Relaxed structures from a DFT study of C on O's site next to a vacancy of O in In2O3 (Ia-3)

They can include metastable forms, forms that only their symmetry keeps from distorting, and reference structures, such as a clean host or a free molecule. Many lattices were held, and may come from another functional. Learned potentials proposed many of the starting structures, and made any amorphous part.

A supercell with the defect (1 C, 32 In and 46 O atoms), relaxed in r2SCAN:
79
Lattice="0 10.157 0 0 0 -10.157 -10.157 0 0" pbc="T T T"
In -7.62 2.917 -10.15
In -2.494 2.192 -10.14
In -5.061 5.066 -10.138
In -0.001 5.088 -10.147
In -2.537 7.263 -10.149
In -7.679 7.877 -10.094
In -4.994 0.035 -10.022
O -6.493 1.323 -9.184
O -3.643 3.726 -9.179
O -1.481 8.81 -9.209
O -8.721 6.348 -9.131
O -6.053 8.723 -8.909
O -0.93 1.374 -8.836
O -9.199 3.645 -8.807
O -4.109 6.497 -8.81
O -3.702 1.003 -8.674
O -6.415 4.101 -8.725
O -1.346 6.039 -8.715
O -8.854 9.145 -8.559
In -5.083 2.55 -7.939
In -0.023 7.596 -7.937
In -7.975 5.043 -7.59
In -2.874 5.071 -7.603
In -2.163 10.137 -7.621
In -7.303 10.153 -7.598
In -0.005 2.529 -7.286
In -5.066 7.612 -7.283
O -8.817 1.008 -6.502
O -1.344 4.096 -6.493
O -6.412 6.034 -6.522
O -3.739 9.186 -6.509
O -6.053 1.424 -6.398
O -4.108 3.643 -6.41
O -9.212 6.467 -6.427
O -1.004 8.716 -6.427
O -1.442 1.341 -6.055
O -6.462 8.801 -6.094
O -8.734 3.733 -6.034
O -3.648 6.411 -6.034
In -0.025 0.003 -5.11
In -7.632 2.196 -5.072
In -2.535 2.876 -5.064
In -10.156 5.074 -5.075
In -5.081 5.051 -5.094
In -7.637 7.269 -5.137
In -2.52 7.953 -5.075
In -5.075 10.149 -5.09
O -8.758 8.827 -4.331
O -3.677 1.342 -4.097
O -6.492 3.706 -4.099
O -1.392 6.433 -4.087
O -9.204 1.451 -3.762
O -6.04 6.481 -3.776
O -0.961 3.643 -3.734
O -8.782 6.027 -3.705
O -4.128 8.721 -3.728
O -1.37 9.198 -3.664
O -6.405 0.905 -3.589
O -3.729 4.115 -3.642
In -5.079 2.543 -2.863
In -10.073 7.635 -2.858
In -8.029 0.016 -2.618
In -2.891 0.003 -2.538
In -7.277 5.104 -2.543
In -2.14 5.066 -2.544
In -4.944 7.44 -2.277
In -10.144 2.556 -2.177
O -1.382 0.987 -1.431
O -8.808 4.191 -1.42
O -3.679 5.988 -1.405
C -8.956 8.741 -1.373
O -4.152 1.392 -1.304
O -6.038 3.689 -1.338
O -0.99 6.499 -1.321
O -8.742 1.474 -0.96
O -1.411 3.738 -0.954
O -6.388 6.496 -0.99
O -3.836 8.787 -0.981
In -10.09 10.099 -0.054

A supercell with the defect (1 C, 32 In and 46 O atoms), relaxed in HSE06:
79
Lattice="0 10.157 0 0 0 -10.157 -10.157 0 0" pbc="T T T"
In -7.618 2.919 -10.15
In -2.492 2.195 -10.139
In -10.155 5.091 -10.145
In -5.06 5.066 -10.137
In -2.533 7.26 -10.146
In -7.685 7.88 -10.103
In -4.975 0.035 -10.006
O -6.483 1.322 -9.177
O -3.641 3.727 -9.171
O -1.488 8.808 -9.202
O -8.716 6.351 -9.132
O -6.058 8.724 -8.918
O -0.935 1.37 -8.837
O -9.192 3.649 -8.806
O -4.102 6.494 -8.809
O -3.699 1.011 -8.665
O -6.411 4.096 -8.726
O -1.34 6.043 -8.709
O -8.856 9.144 -8.561
In -5.084 2.551 -7.933
In -0.02 7.598 -7.935
In -7.972 5.046 -7.593
In -2.868 5.069 -7.601
In -2.164 10.134 -7.618
In -7.309 10.153 -7.6
In -0.004 2.528 -7.29
In -5.065 7.609 -7.285
O -8.821 1.013 -6.503
O -1.343 4.087 -6.489
O -6.409 6.039 -6.52
O -3.743 9.178 -6.507
O -6.06 1.421 -6.395
O -4.102 3.643 -6.408
O -9.206 6.462 -6.43
O -1.01 8.713 -6.428
O -1.444 1.339 -6.06
O -6.461 8.801 -6.104
O -8.732 3.735 -6.042
O -3.645 6.407 -6.039
In -0.028 0.002 -5.114
In -7.633 2.2 -5.076
In -2.536 2.871 -5.061
In -5.079 5.048 -5.093
In -10.152 5.073 -5.074
In -7.638 7.271 -5.14
In -2.517 7.948 -5.074
In -5.08 10.144 -5.088
O -8.763 8.829 -4.339
O -3.686 1.338 -4.091
O -6.489 3.701 -4.094
O -1.384 6.433 -4.08
O -9.205 1.464 -3.77
O -6.039 6.473 -3.776
O -0.967 3.645 -3.734
O -8.778 6.033 -3.712
O -4.125 8.714 -3.728
O -1.375 9.196 -3.67
O -6.41 0.9 -3.584
O -3.729 4.105 -3.641
In -5.084 2.538 -2.858
In -10.069 7.637 -2.85
In -8.052 0.031 -2.629
In -2.892 0.003 -2.541
In -7.276 5.107 -2.546
In -2.139 5.065 -2.543
In -4.933 7.429 -2.28
In -10.146 2.565 -2.175
O -1.388 0.995 -1.435
O -8.806 4.202 -1.419
O -3.676 5.987 -1.402
C -8.954 8.756 -1.378
O -4.152 1.386 -1.299
O -6.042 3.695 -1.338
O -0.997 6.492 -1.316
O -8.752 1.493 -0.963
O -1.406 3.738 -0.955
O -6.38 6.503 -0.999
O -3.839 8.787 -0.988
In -10.095 10.1 -0.059

A supercell with the defect (1 C, 32 In and 46 O atoms), relaxed in PBEsol:
79
Lattice="0 10.157 0 0 0 -10.157 -10.157 0 0" pbc="T T T"
In -7.619 2.918 -10.151
In -2.495 2.191 -10.139
In -5.062 5.066 -10.138
In -0.001 5.088 -10.145
In -2.535 7.261 -10.147
In -7.682 7.879 -10.101
In -4.99 0.033 -10.019
O -6.489 1.324 -9.183
O -3.644 3.725 -9.176
O -1.478 8.808 -9.205
O -8.723 6.351 -9.132
O -6.059 8.721 -8.914
O -0.931 1.369 -8.837
O -9.197 3.647 -8.807
O -4.105 6.493 -8.809
O -3.702 1.005 -8.671
O -6.416 4.1 -8.727
O -1.345 6.041 -8.714
O -8.854 9.149 -8.573
In -5.084 2.55 -7.94
In -0.021 7.597 -7.938
In -7.976 5.043 -7.59
In -2.872 5.069 -7.601
In -2.163 10.135 -7.619
In -7.303 10.153 -7.602
In -0.005 2.527 -7.286
In -5.065 7.61 -7.284
O -8.818 1.007 -6.501
O -1.344 4.091 -6.489
O -6.411 6.036 -6.521
O -3.739 9.182 -6.506
O -6.057 1.422 -6.4
O -4.105 3.644 -6.41
O -9.21 6.464 -6.428
O -1.004 8.716 -6.425
O -1.442 1.341 -6.059
O -6.463 8.801 -6.1
O -8.736 3.731 -6.036
O -3.649 6.41 -6.037
In -0.025 0.005 -5.109
In -7.632 2.195 -5.072
In -2.536 2.875 -5.062
In -10.154 5.072 -5.072
In -5.081 5.051 -5.094
In -7.637 7.269 -5.138
In -2.52 7.952 -5.074
In -5.077 10.148 -5.091
O -8.76 8.827 -4.321
O -3.682 1.342 -4.094
O -6.491 3.707 -4.097
O -1.386 6.436 -4.082
O -9.205 1.454 -3.762
O -6.043 6.48 -3.777
O -0.963 3.644 -3.733
O -8.783 6.035 -3.703
O -4.126 8.723 -3.728
O -1.368 9.196 -3.664
O -6.406 0.907 -3.591
O -3.729 4.112 -3.643
In -5.081 2.543 -2.862
In -10.077 7.641 -2.857
In -8.03 0.021 -2.62
In -2.893 0.004 -2.538
In -7.276 5.106 -2.544
In -2.139 5.066 -2.544
In -4.94 7.439 -2.276
In -10.142 2.56 -2.174
O -1.381 0.991 -1.431
O -8.807 4.19 -1.417
O -3.678 5.986 -1.402
C -8.959 8.752 -1.374
O -4.153 1.387 -1.304
O -6.041 3.693 -1.34
O -0.988 6.499 -1.321
O -8.739 1.468 -0.962
O -1.409 3.738 -0.955
O -6.389 6.498 -0.995
O -3.829 8.787 -0.984
In -10.097 10.098 -0.058

A supercell with the defect (1 C, 32 In and 46 O atoms), relaxed in RPBE:
79
Lattice="0 10.157 0 0 0 -10.157 -10.157 0 0" pbc="T T T"
In -7.622 2.923 -10.15
In -2.496 2.186 -10.138
In -5.06 5.067 -10.14
In -0.004 5.09 -10.147
In -7.679 7.887 -10.098
In -5.013 0.037 -10.036
O -6.51 1.319 -9.187
O -3.634 3.73 -9.181
O -1.49 8.817 -9.221
O -8.71 6.344 -9.138
O -6.054 8.712 -8.918
O -0.924 1.375 -8.844
O -9.205 3.637 -8.812
O -4.111 6.506 -8.817
O -3.715 0.996 -8.666
O -6.41 4.105 -8.717
O -1.346 6.038 -8.711
O -8.864 9.156 -8.562
In -5.085 2.548 -7.942
In -0.026 7.595 -7.945
In -7.978 5.039 -7.587
In -2.877 5.07 -7.602
In -2.16 10.135 -7.624
In -7.305 10.155 -7.6
In -0.007 2.525 -7.284
In -5.065 7.614 -7.285
O -8.824 1.002 -6.504
O -1.339 4.095 -6.502
O -6.405 6.032 -6.534
O -3.741 9.187 -6.518
O -6.055 1.435 -6.389
O -4.11 3.633 -6.404
O -9.217 6.472 -6.425
O -0.998 8.706 -6.421
O -1.453 1.333 -6.053
O -6.469 8.807 -6.097
O -8.725 3.731 -6.027
O -3.641 6.405 -6.032
In -0.025 0.004 -5.1
In -7.634 2.186 -5.059
In -2.535 2.877 -5.062
In -5.085 5.052 -5.094
In 0.001 5.069 -5.072
In -7.638 7.269 -5.141
In -2.521 7.951 -5.072
In -5.072 10.152 -5.093
O -8.736 8.838 -4.32
O -3.667 1.338 -4.098
O -6.502 3.71 -4.096
O -1.396 6.428 -4.089
O -9.197 1.447 -3.752
O -6.047 6.497 -3.785
O -0.957 3.627 -3.737
O -8.79 6.027 -3.696
O -4.133 8.718 -3.734
O -6.38 0.89 -3.56
O -3.735 4.121 -3.634
O -1.361 9.192 -3.648
In -5.076 2.547 -2.862
In -10.068 7.64 -2.858
In -7.998 10.154 -2.596
In -2.893 0.002 -2.537
In -7.276 5.107 -2.543
In -2.139 5.068 -2.545
In -4.968 7.463 -2.271
In -10.137 2.551 -2.171
O -1.373 0.982 -1.44
O -8.817 4.191 -1.429
O -3.691 5.992 -1.419
C -8.96 8.733 -1.371
O -4.155 1.403 -1.298
O -6.038 3.684 -1.333
O -0.984 6.515 -1.32
O -8.718 1.454 -0.959
O -1.422 3.741 -0.952
O -6.403 6.496 -0.991
O -3.833 8.797 -0.984
In -10.091 10.091 -0.064
In -2.543 7.265 0
